Relaxed point defects in SnSr2O4 (P42/ncm)

Each is one defect in a periodic cell, named by the atoms that it adds and removes. Nearby atoms may have rearranged, and its site needn't be the most stable one. Unless it was free, the lattice is the bulk crystal's, which may come from another functional.

O in place of one Sn atom (O65Sn15Sr32, charge -2), loosely relaxed in r2SCAN:
112
Lattice="11.5454 0 0 0 11.5454 0 0 0 12.5017" pbc="T T T"
Sn 2.869 8.657 0.029
O 6.98 9.892 0.043
Sn 5.754 11.537 -0.001
O 4.593 1.66 0.052
Sn 8.665 2.828 0.071
O 1.4 9.983 0.171
O 9.929 10.01 0.215
O 10.454 1.598 0.269
O 10.033 4.345 0.31
O 4.279 4.447 0.272
O 4.209 10.218 0.328
O 10.873 0.389 1.087
Sr 2.579 0.125 1.689
Sr 11.536 8.595 1.7
Sr 2.817 5.809 1.832
Sr 8.596 5.844 1.828
Sr 5.729 8.579 1.83
Sr 8.493 11.432 1.813
Sr 5.8 2.87 1.872
Sr 0.203 3.123 1.862
O 5.993 0.189 2.049
O 0.192 5.89 2.01
O 6.016 5.906 1.996
O 8.372 8.373 2.044
O 8.371 2.718 2.072
O 2.79 2.864 2.078
O 2.814 8.299 2.072
O 0.086 0.719 2.278
O 5.551 3.156 4.241
O 11.344 3.262 4.244
O 3.112 5.56 4.239
O 8.87 5.595 4.23
O 5.578 8.837 4.219
O 11.33 8.816 4.177
O 3.067 11.338 4.163
O 8.851 11.268 4.201
Sr 2.975 2.973 4.43
Sr 8.741 2.963 4.405
Sr 5.713 5.719 4.402
Sr 11.473 5.79 4.408
Sr 2.949 8.718 4.397
Sr 8.696 8.679 4.407
Sr 5.664 11.458 4.38
Sr 11.412 11.431 4.508
O 1.413 1.436 5.872
O 7.198 1.421 5.862
O 1.445 7.211 5.934
O 7.2 7.19 5.975
Sn 2.885 0.005 6.199
O 4.314 1.467 6.224
O 10.075 1.468 6.165
Sn 0.007 2.92 6.24
O 7.254 4.3 6.248
O 4.328 7.224 6.246
Sn -0.001 8.644 6.248
O 1.445 10.086 6.183
Sn 8.628 11.54 6.227
Sn 5.793 2.879 6.256
O 1.488 4.321 6.312
Sn 2.902 5.776 6.271
Sn 8.665 5.76 6.278
O 10.093 7.218 6.268
Sn 5.765 8.661 6.252
O 7.216 10.08 6.254
O 4.329 10.112 6.516
O 10.105 10.104 6.483
O 4.364 4.342 6.622
O 10.113 4.346 6.623
Sr 0.091 0.073 7.948
Sr 5.82 0.035 8.133
Sr 2.82 2.792 8.083
Sr 8.677 2.757 8.136
Sr 0.085 5.86 8.134
Sr 5.853 5.866 8.092
Sr 2.791 8.627 8.103
Sr 8.602 8.608 8.099
O 2.685 0.194 8.225
O 0.216 2.639 8.247
O 8.466 0.204 8.259
O 6.061 2.615 8.268
O 2.678 6.043 8.289
O 8.439 5.968 8.309
O 0.205 8.483 8.282
O 5.954 8.478 8.282
O 11.488 11.482 10.188
O 3.154 3.132 10.418
O 5.545 5.519 10.418
O 11.314 5.453 10.432
O 8.785 8.877 10.412
O 3.047 8.864 10.463
O 5.479 11.394 10.478
O 9.041 2.815 10.553
Sr 5.71 2.875 10.632
Sr 0.112 2.565 10.708
Sr 8.792 5.608 10.67
Sr 2.955 5.72 10.659
Sr 5.661 8.765 10.658
Sr 2.595 11.419 10.698
Sr 9.079 11.479 10.713
Sr 11.472 9.081 10.802
O 7.293 7.062 12.11
O 1.461 7.16 12.203
O 7.468 1.188 12.259
O 1.688 1.449 12.303
O 7.15 4.182 12.371
Sn 5.787 5.75 12.443
Sn 11.543 5.749 12.424
O 4.422 7.294 12.43
Sn 2.966 2.92 12.488
O 1.452 4.327 12.462
O 10.092 7.17 12.484
Sn 8.583 8.602 12.455

O in place of one Sn atom (O65Sn15Sr32, charge -4), loosely relaxed in r2SCAN:
112
Lattice="11.5454 0 0 0 11.5454 0 0 0 12.5017" pbc="T T T"
O 4.273 1.373 0.008
O 9.968 1.453 0.02
O 1.592 4.495 0.019
O 1.565 10.101 0.018
O 4.467 4.248 0.123
O 10.082 9.973 0.247
O 10.157 4.283 0.333
O 4.453 9.977 0.276
Sr 2.723 0.03 1.68
Sr 8.778 0.023 1.729
Sr 11.543 2.564 1.689
Sr 0.109 8.788 1.739
Sr 5.761 2.781 1.812
Sr 2.844 5.774 1.824
Sr 8.619 5.79 1.801
Sr 5.835 8.579 1.806
O 6.028 0.188 1.998
O 2.975 2.949 2.042
O 5.925 5.963 1.996
O 0.216 6.101 2.001
O 2.754 8.385 2.041
O 8.357 8.385 2.034
O 8.351 2.77 2.054
O 11.503 0.021 2.225
O 0.961 0.85 2.967
O 5.538 3.099 4.214
O 11.246 3.264 4.206
O 3.102 5.533 4.22
O 8.858 5.605 4.216
O 5.606 8.839 4.214
O 11.259 8.76 4.219
O 3.308 11.256 4.209
O 8.734 11.263 4.223
Sr 2.887 2.893 4.345
Sr 11.476 5.772 4.33
Sr 5.792 11.458 4.343
Sr 8.702 2.976 4.384
Sr 5.695 5.691 4.382
Sr 2.989 8.717 4.379
Sr 8.684 8.675 4.383
Sr 11.315 11.343 4.584
O 1.432 1.435 5.923
O 7.2 1.452 5.924
O 1.456 7.212 5.902
O 7.212 7.209 5.937
O 10.055 1.442 6.172
Sn 5.751 2.883 6.237
Sn 11.511 2.909 6.19
O 7.183 4.342 6.202
Sn 2.874 5.758 6.24
O 4.34 7.184 6.207
O 1.444 10.067 6.153
Sn 2.91 11.518 6.186
O 4.321 1.444 6.267
O 1.427 4.333 6.261
Sn 8.648 5.761 6.256
O 10.101 7.178 6.317
Sn 5.762 8.643 6.259
Sn 11.537 8.612 6.257
O 7.176 10.094 6.31
Sn 8.605 11.532 6.266
O 4.306 4.314 6.588
O 10.049 4.313 6.609
O 4.317 10.053 6.606
O 10.061 10.064 6.552
Sr 0.095 0.096 7.924
Sr 5.79 0.073 8.12
Sr 2.758 2.772 8.055
Sr 8.591 2.787 8.097
Sr 0.057 5.796 8.138
Sr 5.828 5.832 8.072
Sr 2.786 8.607 8.093
Sr 8.591 8.583 8.109
O 2.672 0.178 8.219
O 0.174 2.671 8.219
O 8.427 0.222 8.289
O 5.998 2.679 8.262
O 2.658 6.008 8.263
O 8.398 5.973 8.279
O 5.977 8.4 8.283
O 0.231 8.451 8.281
O 11.468 11.518 10.15
O 3.068 3.059 10.41
O 8.832 3.104 10.427
O 5.57 5.56 10.396
O 3.12 8.837 10.414
O 8.882 8.834 10.415
O 5.48 11.353 10.435
O 11.344 5.428 10.454
Sr 5.666 2.934 10.639
Sr 2.899 5.711 10.648
Sr 8.768 5.679 10.649
Sr 5.663 8.801 10.644
Sr 2.577 0.011 10.722
Sr 11.455 2.573 10.713
Sr 11.508 9.123 10.776
Sr 9.042 11.483 10.773
O 1.334 7.3 12.1
O 7.098 7.311 12.146
O 7.1 1.542 12.169
O 1.465 1.581 12.401
O 7.314 4.456 12.446
Sn 5.776 5.782 12.432
O 4.227 7.102 12.442
O 7.269 10.164 12.426
Sn 2.905 2.922 12.492
Sn 8.63 2.9 12.493
Sn 11.544 5.77 12.473
O 9.943 7.048 12.47
Sn 2.886 8.639 12.47
Sn 8.649 8.632 12.47
Sn 5.77 11.541 12.457

O in place of one Sn atom (O65Sn15Sr32, charge -1, atomic moments summing to 0.9 μB), loosely relaxed in r2SCAN:
112
Lattice="11.5454 0 0 0 11.5454 0 0 0 12.5017" pbc="T T T"
O 4.547 1.618 0.041
Sn 2.86 8.664 0.009
O 7.002 9.911 0.021
Sn 8.662 2.832 0.071
O 1.386 10.003 0.127
O 9.929 10.021 0.172
O 10.468 1.529 0.267
O 10.047 4.327 0.309
O 4.285 4.425 0.28
O 4.215 10.207 0.315
O 10.89 0.371 1.079
Sr 2.618 0.123 1.685
Sr 11.531 8.616 1.706
Sr 2.814 5.825 1.828
Sr 8.598 5.849 1.827
Sr 5.743 8.585 1.824
Sr 8.49 11.437 1.817
Sr 5.794 2.849 1.864
Sr 0.191 3.126 1.866
O 5.989 0.173 2.044
O 0.184 5.91 2.008
O 6.01 5.921 1.998
O 8.397 8.39 2.034
O 8.391 2.667 2.066
O 2.776 2.831 2.066
O 2.774 8.334 2.056
O 0.116 0.717 2.229
O 5.557 3.135 4.236
O 11.356 3.23 4.248
O 3.097 5.559 4.234
O 8.878 5.582 4.225
O 5.577 8.857 4.213
O 11.338 8.851 4.182
O 3.043 11.347 4.167
O 8.866 11.275 4.206
Sr 8.747 2.95 4.406
Sr 2.97 2.968 4.432
Sr 5.713 5.713 4.405
Sr 11.48 5.776 4.411
Sr 2.933 8.723 4.401
Sr 8.701 8.681 4.408
Sr 5.661 11.47 4.389
Sr 11.424 11.451 4.5
O 1.408 1.429 5.914
O 7.203 1.416 5.888
O 1.437 7.218 5.95
O 7.202 7.192 5.967
Sn 2.886 0.005 6.212
O 4.313 1.463 6.231
O 10.089 1.461 6.19
O 7.255 4.297 6.245
O 4.323 7.227 6.232
Sn 5.765 8.658 6.245
O 1.435 10.104 6.214
Sn 8.639 11.54 6.238
Sn 0.005 2.919 6.254
Sn 5.793 2.878 6.257
O 1.479 4.323 6.317
Sn 2.898 5.779 6.268
Sn 8.666 5.76 6.267
O 10.092 7.226 6.263
Sn 11.542 8.654 6.251
O 7.222 10.081 6.263
O 4.33 10.117 6.517
O 10.119 10.121 6.512
O 4.359 4.34 6.601
O 10.119 4.349 6.619
Sr 0.097 0.083 7.959
Sr 5.834 0.044 8.116
Sr 2.828 2.801 8.079
Sr 8.669 2.765 8.136
Sr 0.082 5.868 8.123
Sr 5.846 5.859 8.085
Sr 2.799 8.622 8.094
Sr 8.593 8.589 8.079
O 2.668 0.195 8.25
O 8.493 0.201 8.278
O 0.21 2.624 8.274
O 6.05 2.628 8.275
O 2.68 6.036 8.29
O 8.437 5.956 8.301
O 0.195 8.502 8.299
O 5.947 8.471 8.276
O 11.492 11.468 10.264
O 3.14 3.135 10.417
O 5.548 5.518 10.424
O 11.318 5.452 10.436
O 8.792 8.856 10.4
O 3.06 8.875 10.455
O 5.507 11.387 10.47
O 9.05 2.814 10.563
Sr 5.695 2.883 10.64
Sr 0.1 2.716 10.73
Sr 8.784 5.622 10.662
Sr 2.963 5.716 10.658
Sr 5.672 8.746 10.652
Sr 2.744 11.443 10.722
Sr 8.955 11.463 10.722
Sr 11.482 8.946 10.799
O 7.286 7.07 12.118
O 7.437 1.213 12.248
O 1.45 7.17 12.181
O 1.648 1.454 12.265
O 7.157 4.19 12.39
Sn 11.542 5.754 12.438
O 4.399 7.284 12.439
Sn 8.585 8.6 12.448
Sn 2.95 2.916 12.484
O 1.457 4.34 12.466
Sn 5.781 5.748 12.45
O 10.093 7.173 12.464
Sn 5.754 11.531 12.5

O in place of one Sn atom (O65Sn15Sr32, charge -3, atomic moments summing to 0.9 μB), loosely relaxed in r2SCAN:
112
Lattice="11.5454 0 0 0 11.5454 0 0 0 12.5017" pbc="T T T"
O 9.97 1.452 0.041
Sn 8.646 2.91 0.01
Sn 0.002 5.772 0.016
O 7.268 10.167 0.014
O 1.605 4.504 0.116
O 1.584 10.13 0.082
O 4.465 9.984 0.231
O 10.091 9.983 0.204
O 4.451 4.253 0.259
O 10.19 4.263 0.415
Sr 3.003 0.034 1.714
Sr 8.553 0.076 1.715
Sr 0.051 2.479 1.667
Sr 5.781 2.779 1.821
Sr 8.612 5.816 1.819
Sr 2.848 5.863 1.832
Sr 5.826 8.595 1.817
Sr 0.131 8.791 1.753
O 5.859 0.199 1.992
O 5.941 6.01 2.008
O 0.213 6.156 2.036
O 8.375 8.4 2.042
O 2.891 2.672 2.056
O 8.308 2.732 2.064
O 2.839 8.407 2.052
O 10.921 11.313 2.208
O 0.708 0.08 2.366
O 11.311 3.083 4.146
O 5.579 3.12 4.224
O 3.145 5.536 4.207
O 8.85 5.555 4.206
O 5.603 8.899 4.229
O 11.318 8.861 4.222
O 3.209 11.321 4.214
O 8.714 11.322 4.227
Sr 11.469 5.719 4.338
Sr 2.963 2.936 4.383
Sr 8.702 2.955 4.386
Sr 5.722 5.709 4.384
Sr 8.717 8.73 4.382
Sr 2.978 8.75 4.394
Sr 5.763 11.484 4.384
Sr 11.387 11.4 4.618
O 1.435 1.431 5.877
O 1.458 7.212 5.873
O 7.224 7.22 5.918
O 7.2 1.466 5.958
Sn 2.914 0.001 6.228
O 10.076 1.449 6.175
O 4.328 1.467 6.241
Sn 11.537 2.901 6.18
O 1.441 4.33 6.185
Sn 2.882 5.772 6.227
Sn 8.659 5.775 6.237
O 4.333 7.213 6.217
O 10.102 7.201 6.228
Sn 0.007 8.62 6.248
O 1.457 10.086 6.212
Sn 8.616 0.009 6.275
Sn 5.763 2.905 6.256
O 7.201 4.352 6.258
Sn 5.777 8.654 6.265
O 7.2 10.103 6.346
O 10.085 4.322 6.53
O 10.087 10.095 6.51
O 4.323 4.339 6.588
O 4.333 10.088 6.601
Sr 0.081 0.113 7.937
Sr 5.829 0.096 8.114
Sr 2.789 2.829 8.082
Sr 8.602 2.815 8.101
Sr 0.042 5.789 8.142
Sr 5.848 5.833 8.09
Sr 2.788 8.597 8.086
Sr 8.62 8.599 8.11
O 2.67 0.25 8.241
O 0.198 2.709 8.213
O 2.63 5.992 8.248
O 8.486 0.249 8.295
O 5.99 2.696 8.282
O 8.472 5.987 8.27
O 0.202 8.423 8.273
O 5.99 8.379 8.281
O 11.48 11.472 10.156
O 8.838 3.145 10.447
O 3.079 3.173 10.423
O 5.563 5.538 10.427
O 3.079 8.819 10.413
O 8.889 8.856 10.441
O 5.6 11.303 10.399
O 11.377 5.411 10.49
Sr 5.659 8.782 10.638
Sr 2.49 0.014 10.748
Sr 11.435 2.641 10.712
Sr 5.674 2.954 10.657
Sr 2.863 5.737 10.653
Sr 8.765 5.704 10.655
Sr 11.534 9.079 10.779
Sr 9.059 11.494 10.784
O 7.098 7.313 12.141
O 7.107 1.541 12.216
O 1.337 7.31 12.163
O 1.442 1.615 12.312
O 4.283 1.387 12.375
O 4.226 7.113 12.427
Sn 5.77 11.544 12.402
Sn 2.904 2.925 12.493
O 7.32 4.46 12.47
Sn 5.77 5.786 12.458
O 9.942 7.05 12.469
Sn 8.638 8.63 12.492
Sn 2.891 8.659 12.475

O in place of one Sn atom (O65Sn15Sr32, charge +1, atomic moments summing to 0.8 μB), loosely relaxed in r2SCAN:
112
Lattice="11.5454 0 0 0 11.5454 0 0 0 12.5017" pbc="T T T"
O 4.355 1.46 0.036
Sn 2.883 2.883 0.007
Sn 8.63 2.904 0.033
O 1.444 4.343 0.018
Sn 2.905 8.636 0.027
O 1.433 10.046 0.06
O 4.323 4.336 0.307
O 10.065 4.361 0.312
O 4.35 10.082 0.317
O 10.274 10.296 0.709
O 11.252 11.317 0.724
Sr 2.766 0.096 1.729
Sr 0.091 2.799 1.735
Sr 5.78 2.821 1.842
Sr 2.816 5.782 1.838
Sr 8.484 0.147 1.876
Sr 8.605 5.818 1.857
Sr 0.145 8.491 1.869
Sr 5.808 8.608 1.855
O 5.976 0.183 2.036
O 0.179 5.963 2.032
O 6.028 6.023 1.968
O 8.449 8.448 1.965
O 11.54 0.082 2.056
O 2.698 2.714 2.071
O 8.387 2.735 2.054
O 2.748 8.374 2.053
O 5.577 3.129 4.219
O 11.338 3.056 4.175
O 3.123 5.578 4.219
O 8.859 5.593 4.221
O 5.596 8.863 4.221
O 11.327 8.853 4.216
O 3.044 11.338 4.173
O 8.844 11.321 4.218
Sr 2.95 2.952 4.424
Sr 8.715 2.967 4.431
Sr 5.713 5.718 4.396
Sr 11.471 5.681 4.419
Sr 2.966 8.717 4.43
Sr 8.708 8.711 4.407
Sr 5.675 11.474 4.419
Sr 11.421 11.425 4.505
O 1.39 1.392 5.949
O 7.19 1.423 5.938
O 1.421 7.194 5.938
O 7.19 7.19 5.953
O 4.299 1.47 6.21
O 10.077 1.458 6.226
Sn 11.54 2.894 6.223
O 1.467 4.301 6.214
O 1.456 10.08 6.236
Sn 2.892 11.542 6.222
Sn 8.637 0.001 6.258
Sn 5.77 2.891 6.253
O 7.246 4.307 6.27
Sn 2.89 5.773 6.253
Sn 8.653 5.785 6.266
O 4.306 7.247 6.268
O 10.066 7.251 6.282
Sn 0 8.641 6.258
Sn 5.783 8.654 6.266
O 7.251 10.065 6.291
O 10.117 4.352 6.53
O 4.35 10.119 6.523
O 10.138 10.14 6.519
O 4.349 4.351 6.583
Sr 0.108 0.106 7.959
Sr 5.817 0.068 8.104
Sr 2.817 2.814 8.067
Sr 8.615 2.797 8.074
Sr 0.065 5.827 8.104
Sr 5.844 5.849 8.09
Sr 2.801 8.614 8.076
Sr 8.643 8.638 8.142
O 2.683 0.197 8.264
O 8.485 0.2 8.303
O 5.991 2.649 8.284
O 0.197 2.677 8.263
O 2.647 5.99 8.283
O 8.465 5.979 8.309
O 0.196 8.485 8.304
O 5.979 8.469 8.308
O 11.531 11.499 10.314
O 5.496 5.494 10.434
O 8.934 2.975 10.493
O 3.062 3.063 10.451
O 11.333 5.534 10.472
O 2.992 8.918 10.486
O 5.527 11.339 10.475
Sr 8.784 5.614 10.644
Sr 2.925 5.663 10.65
Sr 5.617 8.782 10.646
O 9.09 9.09 10.55
Sr 8.817 0.057 10.705
Sr 0.016 2.768 10.711
Sr 5.655 2.915 10.651
Sr 0.067 8.822 10.715
Sr 2.77 11.538 10.717
O 7.221 7.203 11.987
O 7.199 1.46 12.213
O 1.473 7.187 12.216
O 1.475 1.46 12.338
O 7.222 4.341 12.418
Sn 5.767 5.769 12.442
O 4.359 7.241 12.421
Sn 8.596 8.596 12.449
Sn 5.765 0.004 12.492
O 10.07 1.446 12.488
Sn 0.001 5.767 12.487
O 10.171 7.317 12.5
O 7.298 10.154 12.496

Sr in place of one O atom (O63Sn16Sr33, charge +2), loosely relaxed in r2SCAN:
112
Lattice="11.5454 0 0 0 11.5454 0 0 0 12.5017" pbc="T T T"
O 10.101 1.442 0.016
O 1.549 4.231 0.006
O 7.382 4.511 0.035
O 1.279 9.923 0.035
O 7.111 10.203 0
Sn 8.701 2.92 0.088
Sn 0.046 5.718 0.056
Sn 5.809 5.837 0.065
O 4.329 7.216 0.096
O 10.101 7.214 0.081
Sn 2.851 8.595 0.065
Sn 8.614 8.715 0.054
Sn 11.504 11.511 0.089
O 4.479 4.267 0.179
O 4.181 10.165 0.179
O 10.204 4.261 0.397
O 10.003 10.168 0.398
Sr 8.433 0.088 1.822
Sr 0.228 2.796 1.823
Sr 2.869 5.769 1.847
Sr 5.789 8.664 1.848
Sr 2.857 0.025 1.932
Sr 5.803 2.858 1.931
Sr 8.608 5.884 1.863
Sr 0.051 8.545 1.863
O 5.751 0.258 2.009
O 2.911 2.626 2.01
O 0.308 0.206 2.076
O 8.352 2.679 2.076
O 0.283 5.926 2.07
O 5.951 5.93 2.093
O 2.709 8.507 2.094
O 8.374 8.506 2.068
O 11.372 3.025 4.18
O 3.152 5.514 4.215
O 8.852 5.557 4.204
O 5.51 8.917 4.216
O 11.349 8.876 4.203
O 8.828 11.407 4.181
O 3.159 0.02 4.34
O 5.504 2.866 4.339
Sr 2.953 2.888 4.416
Sr 8.718 2.934 4.42
Sr 11.457 5.707 4.41
Sr 8.746 8.727 4.409
Sr 2.951 8.789 4.45
Sr 5.71 11.542 4.418
Sr 11.484 11.498 4.421
Sr 5.711 5.643 4.451
O 7.176 7.17 5.919
O 1.487 7.264 5.917
O 7.181 1.362 6.107
O 1.482 1.528 6.105
O 10.104 1.441 6.22
Sn 11.499 2.9 6.206
O 7.198 4.307 6.217
O 1.342 4.416 6.175
Sn 2.88 5.796 6.208
Sn 8.645 5.769 6.225
O 10.104 7.214 6.226
Sn 5.78 8.636 6.211
Sn 0.014 8.663 6.224
O 7.316 10.016 6.176
O 1.459 10.126 6.216
Sn 8.704 11.53 6.209
O 4.331 7.215 6.342
Sn 2.886 0.031 6.376
Sn 5.773 2.856 6.376
O 10.059 4.316 6.481
O 10.143 10.113 6.483
O 4.309 4.316 6.579
O 4.348 10.113 6.58
O 4.332 1.441 6.797
Sr 2.471 3.238 8.001
Sr 6.19 11.188 7.999
Sr 11.505 0.06 8.108
Sr 8.7 2.828 8.11
Sr 11.501 5.845 8.093
Sr 5.887 5.874 8.075
Sr 2.771 8.553 8.076
Sr 8.7 8.586 8.092
O 8.621 0.097 8.295
O 0.039 2.792 8.292
O 2.584 5.872 8.262
O 8.504 5.981 8.276
O 0.158 8.451 8.275
O 6.072 8.558 8.264
O 2.532 0.065 8.411
O 6.128 2.825 8.411
Sr 4.327 1.45 9.308
O 3.052 3.152 10.356
O 5.595 11.282 10.354
O 8.813 3.153 10.529
O 11.337 5.585 10.517
O 5.661 5.751 10.487
O 2.994 8.682 10.487
O 8.871 8.843 10.516
O 11.392 11.278 10.528
Sr 11.491 2.958 10.73
Sr 6.168 3.339 10.741
Sr 2.974 5.73 10.691
Sr 8.762 5.843 10.702
Sr 11.445 8.586 10.702
Sr 5.683 8.7 10.69
Sr 2.493 11.096 10.741
Sr 8.72 11.472 10.731
O 1.492 1.347 12.229
O 7.165 1.54 12.227
O 1.484 7.12 12.274
O 7.174 7.314 12.271
Sn 5.598 0.148 12.419
Sn 3.061 2.737 12.42

Sr in place of one O atom (O63Sn16Sr33, charge +4), relaxed in r2SCAN:
112
Lattice="11.5454 0 0 0 11.5454 0 0 0 12.5017" pbc="T T T"
O 7.188 1.287 0.002
O 10.14 1.503 0.029
Sn 0.026 5.752 0.016
Sn 2.841 2.826 0.117
O 4.301 4.264 0.117
O 9.973 4.428 0.094
O 4.383 7.18 0.107
Sn 2.91 8.618 0.112
Sn 8.642 8.671 0.145
O 1.41 10.038 0.105
Sn 11.531 11.52 0.061
O 10.022 10.16 0.279
O 4.425 1.354 0.464
O 7.143 10.099 0.528
O 4.358 10.075 0.645
Sr 2.653 0.039 1.906
Sr 8.827 0.15 1.856
Sr 0.015 2.888 1.875
Sr 5.85 3.084 1.894
Sr 8.661 5.732 1.929
Sr 2.773 5.754 1.871
Sr 5.855 8.338 1.9
Sr 0.037 8.526 1.878
O 8.424 2.881 1.987
O 6.035 5.629 1.985
O 0.031 0.185 2.096
O 2.66 2.802 2.122
O 0.079 5.825 2.053
O 2.639 8.341 2.103
O 8.571 8.269 2.121
O 11.276 3.125 4.222
O 3.134 5.506 4.212
O 11.301 8.791 4.21
O 5.676 8.866 4.207
O 3.194 11.363 4.199
O 8.596 11.391 4.196
O 5.829 3.026 4.332
Sr 8.653 2.905 4.446
O 8.601 5.458 4.36
Sr 2.936 8.71 4.425
Sr 3.015 2.93 4.479
Sr 5.76 5.64 4.455
Sr 11.373 5.674 4.464
Sr 8.675 8.659 4.466
Sr 11.461 11.403 4.46
Sr 5.741 11.472 4.598
O 1.465 1.416 5.897
O 1.359 7.121 5.944
O 10.149 1.328 6.142
O 7.107 7.128 6.131
O 7.243 1.417 6.232
Sn 0.028 2.842 6.212
Sn 2.843 5.751 6.21
O 4.22 7.299 6.178
Sn 11.524 8.602 6.23
Sn 5.747 8.665 6.236
O 1.457 10.047 6.182
Sn 2.882 11.527 6.226
Sn 8.656 11.47 6.243
O 4.345 1.434 6.276
O 1.471 4.262 6.342
O 10.038 7.178 6.257
O 7.203 10.068 6.319
Sn 5.794 2.863 6.416
Sn 8.613 5.726 6.403
O 10.085 10.043 6.427
O 4.36 4.337 6.504
O 4.368 10.15 6.489
O 10.1 4.287 6.579
O 7.221 4.268 6.84
Sr 9.025 2.458 8.007
Sr 5.406 6.119 7.983
Sr 2.838 2.731 8.103
Sr 0.071 5.849 8.069
Sr 2.818 8.675 8.104
Sr 8.584 8.66 8.126
Sr 0.06 11.463 8.068
Sr 5.82 11.502 8.124
O 8.633 0.001 8.316
O 2.649 0.093 8.269
O 0.105 2.542 8.264
O 2.783 6.005 8.272
O 0.179 8.517 8.288
O 5.813 8.557 8.302
O 5.714 2.585 8.484
O 8.588 6.058 8.451
Sr 7.192 4.291 9.413
O 8.832 2.736 10.397
O 5.51 5.811 10.384
O 11.471 5.635 10.462
O 11.446 11.341 10.514
O 5.473 11.35 10.527
O 3.001 2.735 10.564
O 3.103 8.879 10.582
O 8.631 8.861 10.598
Sr 11.538 2.876 10.681
Sr 2.879 5.685 10.69
Sr 5.704 8.552 10.671
Sr 0.065 8.71 10.72
Sr 2.751 11.443 10.652
Sr 8.821 11.486 10.702
Sr 9.018 6.137 10.796
Sr 5.403 2.469 10.865
O 7.096 4.178 12.012
O 1.52 7.132 12.278
O 7.258 7.135 12.35
O 1.474 1.346 12.393
Sn 8.629 2.878 12.444
Sn 5.777 5.701 12.432
O 1.385 4.238 12.475
O 10.244 7.35 12.477
Sn 5.726 11.401 12.488

Sr in place of one O atom (O63Sn16Sr33, charge +3, atomic moments summing to 0.6 μB), relaxed in r2SCAN:
112
Lattice="11.5454 0 0 0 11.5454 0 0 0 12.5017" pbc="T T T"
O 10.161 1.522 0.006
O 1.328 4.196 0.029
O 10.279 7.329 0.031
O 7.099 9.906 0.048
Sn 11.523 11.516 0.049
Sn 2.828 2.839 0.124
Sn 0.033 5.74 0.053
O 4.434 7.235 0.12
Sn 2.892 8.607 0.121
Sn 8.677 8.622 0.087
O 1.369 10.007 0.116
O 4.23 4.341 0.2
O 9.949 4.455 0.15
Sn 5.755 11.435 0.162
O 9.99 10.175 0.301
O 4.371 1.443 0.386
O 4.273 10.081 0.58
Sr 8.795 0.162 1.846
Sr 2.668 0.061 1.894
Sr 0 2.868 1.886
Sr 5.845 3.068 1.881
Sr 2.771 5.763 1.888
Sr 8.643 5.758 1.925
Sr 5.878 8.398 1.862
Sr 0.042 8.544 1.892
O 8.415 2.843 1.981
O 6.057 5.653 1.99
O 0.03 0.197 2.09
O 2.607 2.771 2.139
O 0.088 5.835 2.089
O 2.611 8.324 2.118
O 8.5 8.338 2.093
O 11.258 3.117 4.241
O 3.168 5.505 4.227
O 5.656 8.836 4.198
O 11.272 8.812 4.226
O 3.171 11.359 4.201
O 8.697 11.383 4.206
O 5.822 3.071 4.333
Sr 8.639 2.899 4.442
O 8.617 5.463 4.367
Sr 5.757 5.662 4.44
Sr 2.944 8.722 4.422
Sr 3.007 2.933 4.478
Sr 11.354 5.664 4.475
Sr 8.676 8.674 4.458
Sr 11.443 11.416 4.458
Sr 5.735 11.479 4.546
O 1.449 1.406 5.908
O 1.349 7.107 5.918
O 7.082 7.111 6.136
O 10.141 1.341 6.183
O 7.22 1.392 6.179
O 4.316 1.469 6.248
Sn 0.027 2.845 6.229
Sn 2.855 5.758 6.217
O 4.201 7.334 6.216
Sn 11.527 8.605 6.24
Sn 5.749 8.678 6.233
O 1.472 10.04 6.197
Sn 2.886 11.533 6.228
O 1.493 4.251 6.332
O 10.021 7.194 6.277
O 7.237 10.039 6.265
Sn 8.656 11.471 6.257
Sn 5.795 2.862 6.409
Sn 8.608 5.722 6.412
O 10.109 10.063 6.494
O 4.392 10.179 6.478
O 10.126 4.314 6.609
O 4.39 4.368 6.554
O 7.263 4.221 6.839
Sr 9.009 2.477 8.024
Sr 5.416 6.17 8.009
Sr 2.842 2.742 8.109
Sr 0.111 5.846 8.076
Sr 8.592 8.635 8.118
Sr 2.816 8.686 8.112
Sr 0.088 11.476 8.088
Sr 5.817 11.487 8.17
O 8.553 0.016 8.328
O 2.68 0.096 8.281
O 0.126 2.546 8.271
O 2.764 6.017 8.271
O 0.221 8.475 8.283
O 5.832 8.609 8.313
O 8.524 6.063 8.447
O 5.734 2.541 8.471
Sr 7.14 4.294 9.432
O 8.922 2.931 10.379
O 5.461 5.794 10.393
O 11.509 5.627 10.481
O 8.878 8.745 10.534
O 11.421 11.309 10.508
O 2.972 2.863 10.553
O 3.06 8.852 10.575
O 5.417 11.397 10.634
Sr 0.011 2.876 10.684
Sr 2.873 5.648 10.69
Sr 5.676 8.628 10.731
Sr 0.064 8.69 10.708
Sr 2.811 11.403 10.701
Sr 8.779 11.392 10.725
Sr 9.084 6.081 10.763
Sr 5.387 2.407 10.856
O 7.007 4.098 12.046
O 7.3 1.27 12.336
O 7.338 7.035 12.304
O 1.552 7.084 12.304
O 1.49 1.32 12.351
Sn 8.632 2.885 12.422
Sn 5.77 5.7 12.435
